Relaxed structures: Cmmm BiTi8O7(010) on P63mc PbI2(0001) [4H polytype]

3 cells of BiTi8O7(010) on 4 of PbI2(0001), with [100] along [1-100]; the film is strained by +1.5% and +1.1% in the plane and −0.6% along its normal. The learned potential PET-MAD placed the film on the substrate, for up to three pairs of terminations. DFT then relaxed up to 6 Å on each side of the interface, with the rest of the substrate held and the rest of the film rigid, and the same atoms of each slab alone.

The interface (6 Bi, 32 I, 42 O, 16 Pb and 48 Ti atoms), relaxed in r2SCAN+rVV10:
144
Lattice="0 7.915 0 -9.1394 0 0 0 0 56" pbc="T T F"
I -4.572 2.634 6.741
I -0.002 2.634 6.741
I -6.857 6.591 6.741
I -2.287 6.591 6.741
Pb -6.855 1.314 8.626
Pb -2.286 1.314 8.626
Pb -4.57 5.271 8.626
Pb -0.001 5.271 8.626
I -6.858 3.953 10.503
I -2.289 3.953 10.503
I -4.574 7.91 10.503
I -0.004 7.91 10.503
I -6.855 1.319 13.832
I -2.285 1.319 13.832
I -4.57 5.277 13.832
I 0 5.277 13.832
Pb -4.57 2.638 15.714
Pb 0 2.638 15.714
Pb -6.855 6.596 15.714
Pb -2.285 6.596 15.714
I -4.57 0 17.595
I 0 0 17.595
I -6.855 3.957 17.595
I -2.285 3.957 17.595
I -4.57 2.638 20.893
I 0 2.638 20.893
I -6.855 6.596 20.893
I -2.285 6.596 20.893
Pb -6.855 1.319 22.775
Pb -2.285 1.319 22.775
Pb -4.57 5.277 22.775
Pb 0 5.277 22.775
I -4.57 0 24.655
I 0 0 24.655
I -6.855 3.957 24.655
I -2.285 3.957 24.655
I -2.316 1.242 27.739
I -6.789 1.099 27.923
I -8.999 5.438 27.972
I -4.698 5.413 27.978
Pb -0.01 2.597 29.53
Pb -4.532 2.624 29.604
Pb -2.273 6.627 29.716
Pb -6.843 6.583 30.082
I -2.198 3.856 31.522
I -4.384 0.219 31.693
I -0.172 0.216 31.672
I -6.894 3.623 31.652
O -2.417 1.932 34.621
O -8.512 1.965 34.642
O -5.466 1.957 34.64
Bi -8.512 5.883 34.64
Bi -5.465 5.89 34.618
Bi -2.419 5.928 34.675
Ti -3.961 0.585 34.818
Ti -0.869 0.581 34.827
Ti -6.987 3.31 34.81
Ti -6.995 0.576 34.87
Ti -3.924 3.308 34.869
Ti -0.918 3.314 34.854
O -6.986 0.567 36.782
O -3.94 0.566 36.767
O -0.897 0.568 36.768
O -6.987 3.328 36.766
O -3.942 3.328 36.782
O -0.894 3.327 36.777
Ti -8.507 4.466 37.586
Ti -5.469 4.465 37.589
Ti -2.417 4.468 37.596
Ti -8.513 7.344 37.591
Ti -5.461 7.344 37.59
Ti -2.418 7.342 37.585
O -6.987 5.907 37.706
O -3.945 5.904 37.708
O -0.892 5.905 37.709
Ti -3.942 1.939 38.173
Ti -0.894 1.943 38.172
Ti -6.987 1.955 38.173
Ti -6.988 5.904 39.704
Ti -3.941 5.904 39.704
Ti -0.895 5.904 39.704
O -6.987 1.947 40.142
O -3.941 1.947 40.142
O -0.894 1.947 40.142
Ti -8.511 0.502 40.244
Ti -5.464 0.502 40.244
Ti -2.417 0.502 40.244
Ti -8.511 3.392 40.244
Ti -5.464 3.392 40.244
Ti -2.418 3.392 40.244
O -6.988 4.494 41.092
O -3.941 4.494 41.092
O -0.895 4.494 41.092
O -6.987 7.315 41.092
O -3.941 7.315 41.092
O -0.894 7.315 41.092
Bi -8.51 1.947 43.098
Bi -5.464 1.947 43.098
Bi -2.417 1.947 43.098
Ti -6.987 4.542 43.099
Ti -3.94 4.542 43.099
Ti -0.894 4.542 43.099
O -8.51 5.903 43.099
O -5.464 5.903 43.099
O -2.417 5.903 43.099
Ti -6.987 7.265 43.099
Ti -3.94 7.265 43.099
Ti -0.894 7.265 43.099
O -6.983 4.458 45.097
O -3.936 4.458 45.097
O -0.89 4.458 45.097
O -6.984 7.362 45.099
O -3.938 7.362 45.099
O -0.891 7.362 45.099
Ti -8.507 0.517 45.988
Ti -5.46 0.517 45.988
Ti -2.414 0.517 45.988
Ti -8.506 3.39 45.987
Ti -5.459 3.39 45.987
Ti -2.413 3.39 45.987
O -6.985 1.954 46.102
O -3.939 1.954 46.102
O -0.892 1.954 46.102
Ti -6.987 5.91 46.428
Ti -3.941 5.91 46.428
Ti -0.894 5.91 46.428
Ti -6.985 1.952 48.13
Ti -3.938 1.952 48.13
Ti -0.892 1.952 48.13
O -6.986 5.91 48.412
O -3.94 5.91 48.412
O -0.893 5.91 48.412
Ti -8.506 4.406 48.504
Ti -5.46 4.406 48.504
Ti -2.413 4.406 48.504
Ti -8.508 7.413 48.505
Ti -5.462 7.413 48.505
Ti -2.415 7.413 48.505
O -6.987 0.427 49.303
O -3.94 0.427 49.303
O -0.894 0.427 49.303
O -6.984 3.475 49.301
O -3.937 3.475 49.301
O -0.891 3.475 49.301

The strained slab of Cmmm BiTi8O7(010) alone (6 Bi, 42 O and 48 Ti atoms), relaxed in r2SCAN+rVV10:
96
Lattice="0 7.915 0 -9.1394 0 0 0 0 28" pbc="T T F"
Bi -8.506 5.909 6.6
Bi -5.459 5.909 6.6
Bi -2.413 5.909 6.6
O -8.507 1.951 6.68
O -5.46 1.951 6.68
O -2.414 1.952 6.68
Ti -6.984 0.575 6.958
Ti -3.937 0.575 6.958
Ti -0.891 0.575 6.958
Ti -6.983 3.327 6.958
Ti -3.938 3.327 6.958
Ti -0.891 3.326 6.958
O -6.983 0.575 8.87
O -3.937 0.575 8.87
O -0.89 0.575 8.87
O -6.983 3.33 8.87
O -3.937 3.33 8.87
O -0.89 3.33 8.87
Ti -8.506 4.47 9.678
Ti -5.46 4.47 9.678
Ti -2.413 4.47 9.678
Ti -8.506 7.35 9.678
Ti -2.413 7.35 9.678
Ti -5.46 7.35 9.678
O -6.983 5.91 9.775
O -3.937 5.91 9.775
O -0.89 5.91 9.775
Ti -6.983 1.952 10.27
Ti -3.937 1.952 10.271
Ti -0.89 1.952 10.27
Ti -6.983 5.91 11.795
Ti -3.937 5.91 11.795
Ti -0.89 5.91 11.795
O -6.983 1.952 12.232
O -3.937 1.952 12.232
O -0.89 1.952 12.232
Ti -8.506 0.508 12.335
Ti -5.46 0.508 12.335
Ti -2.413 0.508 12.335
Ti -8.506 3.397 12.335
Ti -5.46 3.397 12.335
Ti -2.413 3.397 12.335
O -6.983 4.499 13.183
O -3.937 4.499 13.183
O -0.89 4.499 13.183
O -6.983 7.321 13.183
O -3.937 7.321 13.183
O -0.89 7.321 13.183
Bi -8.506 1.952 15.189
Bi -5.46 1.952 15.189
Bi -2.413 1.952 15.189
Ti -6.982 4.547 15.189
Ti -3.936 4.547 15.189
Ti -0.889 4.547 15.189
O -8.506 5.908 15.189
O -5.46 5.908 15.189
O -2.413 5.908 15.189
Ti -6.983 7.27 15.189
Ti -3.936 7.27 15.189
Ti -0.889 7.27 15.189
O -6.979 4.464 17.188
O -3.932 4.464 17.188
O -0.886 4.464 17.188
O -6.98 7.367 17.189
O -3.933 7.367 17.189
O -0.887 7.367 17.189
Ti -8.502 0.522 18.079
Ti -5.456 0.522 18.079
Ti -2.409 0.522 18.079
Ti -8.501 3.395 18.078
Ti -5.455 3.395 18.078
Ti -2.409 3.395 18.078
O -6.981 1.96 18.192
O -3.934 1.96 18.192
O -0.888 1.96 18.192
Ti -6.983 5.915 18.519
Ti -3.936 5.915 18.519
Ti -0.89 5.915 18.519
Ti -6.98 1.957 20.221
Ti -3.934 1.957 20.221
Ti -0.887 1.957 20.221
O -6.982 5.916 20.503
O -3.935 5.916 20.503
O -0.889 5.916 20.503
Ti -8.502 4.411 20.594
Ti -5.455 4.411 20.594
Ti -2.409 4.411 20.594
Ti -8.504 7.419 20.596
Ti -5.457 7.419 20.596
Ti -2.411 7.419 20.596
O -6.982 0.432 21.394
O -3.936 0.432 21.394
O -0.889 0.432 21.394
O -6.979 3.481 21.392
O -3.933 3.481 21.392
O -0.886 3.481 21.392

The interface (6 Bi, 32 I, 42 O, 16 Pb and 48 Ti atoms), relaxed in r2SCAN+rVV10:
144
Lattice="0 7.915 0 -9.1394 0 0 0 0 56" pbc="T T F"
I -4.572 2.634 6.709
I -0.002 2.634 6.709
I -6.857 6.591 6.709
I -2.287 6.591 6.709
Pb -6.855 1.314 8.594
Pb -2.286 1.314 8.594
Pb -4.57 5.271 8.594
Pb -0.001 5.271 8.594
I -6.858 3.953 10.471
I -2.289 3.953 10.471
I -4.574 7.91 10.471
I -0.004 7.91 10.471
I -6.855 1.319 13.8
I -2.285 1.319 13.8
I -4.57 5.277 13.8
I 0 5.277 13.8
Pb -4.57 2.638 15.682
Pb 0 2.638 15.682
Pb -6.855 6.596 15.682
Pb -2.285 6.596 15.682
I -4.57 0 17.563
I 0 0 17.563
I -6.855 3.957 17.563
I -2.285 3.957 17.563
I -4.57 2.638 20.861
I 0 2.638 20.861
I -6.855 6.596 20.861
I -2.285 6.596 20.861
Pb -6.855 1.319 22.743
Pb -2.285 1.319 22.743
Pb -4.57 5.277 22.743
Pb 0 5.277 22.743
I -4.57 0 24.623
I 0 0 24.623
I -6.855 3.957 24.623
I -2.285 3.957 24.623
I -4.537 5.292 27.932
I -2.278 1.323 28.017
I -6.907 1.414 27.976
I -0.083 5.248 27.955
Pb -4.594 2.659 29.849
Pb -6.882 6.617 29.754
Pb -0.024 2.641 29.908
Pb -2.308 6.604 29.879
I -4.665 0.023 31.605
I -9.095 7.905 31.653
I -6.835 4.017 31.777
I -2.356 3.958 31.894
O -7.175 1.509 34.5
O -4.129 1.511 34.503
O -1.075 1.509 34.502
O -7.174 6.491 34.501
O -4.128 6.489 34.505
O -1.078 6.489 34.503
Ti -2.602 2.507 35.238
Ti -2.603 5.49 35.241
Ti -8.695 2.499 35.262
Ti -5.651 2.503 35.254
O -7.18 4 35.278
O -4.138 4 35.255
O -1.062 4 35.266
Ti -8.696 5.5 35.261
Ti -5.651 5.497 35.255
Ti -7.171 0.043 35.734
Ti -4.121 0.043 35.738
Ti -1.088 0.043 35.737
Ti -7.17 4 37.298
Ti -4.122 4 37.285
Ti -1.088 4 37.291
O -7.173 0.042 37.728
O -4.128 0.042 37.731
O -1.079 0.042 37.731
Ti -8.697 1.492 37.86
Ti -5.648 1.492 37.861
Ti -2.604 1.491 37.864
Ti -8.698 6.508 37.86
Ti -5.648 6.508 37.861
Ti -2.604 6.509 37.866
O -7.174 2.599 38.705
O -4.128 2.603 38.703
O -1.079 2.601 38.704
O -7.174 5.401 38.705
O -4.128 5.396 38.703
O -1.079 5.398 38.704
Bi -8.697 0.043 40.702
Bi -5.65 0.043 40.702
Bi -2.604 0.043 40.702
Ti -7.173 2.638 40.702
Ti -4.126 2.638 40.702
Ti -1.08 2.638 40.702
O -8.697 3.999 40.702
O -5.65 3.999 40.702
O -2.604 3.999 40.702
Ti -7.173 5.361 40.702
Ti -4.127 5.361 40.702
Ti -1.08 5.361 40.702
O -7.174 2.59 42.708
O -4.128 2.59 42.708
O -1.081 2.59 42.708
O -7.174 5.411 42.708
O -4.127 5.411 42.708
O -1.081 5.411 42.708
Ti -8.697 1.487 43.556
Ti -5.651 1.487 43.556
Ti -2.604 1.487 43.556
Ti -8.697 6.514 43.556
Ti -5.65 6.514 43.556
Ti -2.604 6.514 43.556
O -7.174 0.043 43.659
O -4.127 0.043 43.659
O -1.081 0.043 43.659
Ti -7.174 4 44.096
Ti -4.127 4 44.096
Ti -1.081 4 44.096
Ti -7.174 0.041 45.625
Ti -4.128 0.041 45.625
Ti -1.081 0.041 45.625
O -7.176 4 46.091
O -4.129 4 46.091
O -1.083 4 46.091
Ti -8.697 2.573 46.172
Ti -5.65 2.573 46.172
Ti -2.604 2.573 46.172
Ti -8.697 5.425 46.175
Ti -5.651 5.425 46.175
Ti -2.604 5.425 46.175
O -7.174 1.454 47.004
O -4.128 1.454 47.004
O -1.081 1.454 47.004
O -7.172 6.544 47.007
O -4.126 6.544 47.007
O -1.079 6.544 47.007
Ti -7.177 1.379 48.896
Ti -4.131 1.379 48.896
Ti -1.084 1.379 48.896
Ti -7.173 6.602 48.901
Ti -4.127 6.602 48.901
Ti -1.08 6.602 48.901
O -8.699 0.034 49.151
O -5.652 0.034 49.151
O -2.606 0.034 49.151
Bi -8.692 3.992 49.278
Bi -5.646 3.992 49.278
Bi -2.599 3.992 49.278

The strained slab of Cmmm BiTi8O7(010) alone (6 Bi, 42 O and 48 Ti atoms), relaxed in r2SCAN+rVV10:
96
Lattice="0 7.915 0 -9.1394 0 0 0 0 28" pbc="T T F"
O -7.179 1.514 6.619
O -4.132 1.514 6.619
O -1.086 1.514 6.619
O -7.179 6.484 6.62
O -4.132 6.484 6.62
O -1.085 6.485 6.62
Ti -8.702 2.499 7.377
Ti -5.655 2.499 7.377
Ti -2.609 2.499 7.377
O -7.179 4 7.362
O -4.132 3.999 7.362
O -1.086 3.999 7.362
Ti -8.702 5.499 7.377
Ti -5.655 5.499 7.377
Ti -2.609 5.499 7.377
Ti -7.178 0.042 7.842
Ti -4.132 0.042 7.842
Ti -1.086 0.042 7.842
Ti -7.178 3.999 9.4
Ti -4.132 3.999 9.4
Ti -1.085 3.999 9.4
O -7.179 0.041 9.837
O -4.132 0.041 9.837
O -1.085 0.041 9.837
Ti -8.702 1.491 9.973
Ti -5.655 1.491 9.973
Ti -2.609 1.491 9.973
Ti -8.702 6.507 9.974
Ti -5.655 6.507 9.974
Ti -2.609 6.507 9.974
O -7.178 2.6 10.814
O -4.132 2.6 10.814
O -1.085 2.6 10.814
O -7.178 5.397 10.814
O -4.132 5.397 10.814
O -1.085 5.397 10.814
Bi -8.701 0.041 12.813
Bi -5.655 0.041 12.813
Bi -2.608 0.041 12.813
Ti -7.177 2.636 12.814
Ti -4.131 2.636 12.814
Ti -1.084 2.636 12.814
O -8.701 3.997 12.814
O -5.655 3.997 12.814
O -2.608 3.997 12.814
Ti -7.178 5.359 12.814
Ti -4.131 5.359 12.814
Ti -1.085 5.359 12.814
O -7.179 2.588 14.82
O -4.132 2.588 14.82
O -1.086 2.588 14.82
O -7.178 5.408 14.82
O -4.132 5.408 14.82
O -1.085 5.408 14.82
Ti -8.702 1.485 15.668
Ti -5.655 1.485 15.668
Ti -2.609 1.485 15.668
Ti -8.701 6.512 15.668
Ti -5.655 6.512 15.668
Ti -2.608 6.512 15.668
O -7.178 0.041 15.771
O -4.132 0.041 15.771
O -1.085 0.041 15.771
Ti -7.178 3.998 16.208
Ti -4.132 3.998 16.208
Ti -1.085 3.998 16.208
Ti -7.179 0.038 17.737
Ti -4.132 0.038 17.737
Ti -1.086 0.038 17.737
O -7.18 3.998 18.203
O -4.134 3.998 18.203
O -1.087 3.998 18.203
Ti -8.701 2.57 18.284
Ti -5.655 2.57 18.284
Ti -2.608 2.57 18.284
Ti -8.701 5.422 18.287
Ti -5.655 5.422 18.287
Ti -2.609 5.422 18.287
O -7.179 1.452 19.116
O -4.132 1.452 19.116
O -1.086 1.452 19.116
O -7.177 6.542 19.119
O -4.13 6.542 19.119
O -1.084 6.542 19.119
Ti -7.182 1.376 21.007
Ti -4.136 1.376 21.007
Ti -1.089 1.376 21.007
Ti -7.178 6.6 21.012
Ti -4.131 6.6 21.012
Ti -1.085 6.6 21.012
O -8.703 0.031 21.263
O -5.657 0.031 21.263
O -2.611 0.031 21.263
Bi -8.697 3.99 21.39
Bi -5.65 3.99 21.39
Bi -2.604 3.99 21.39
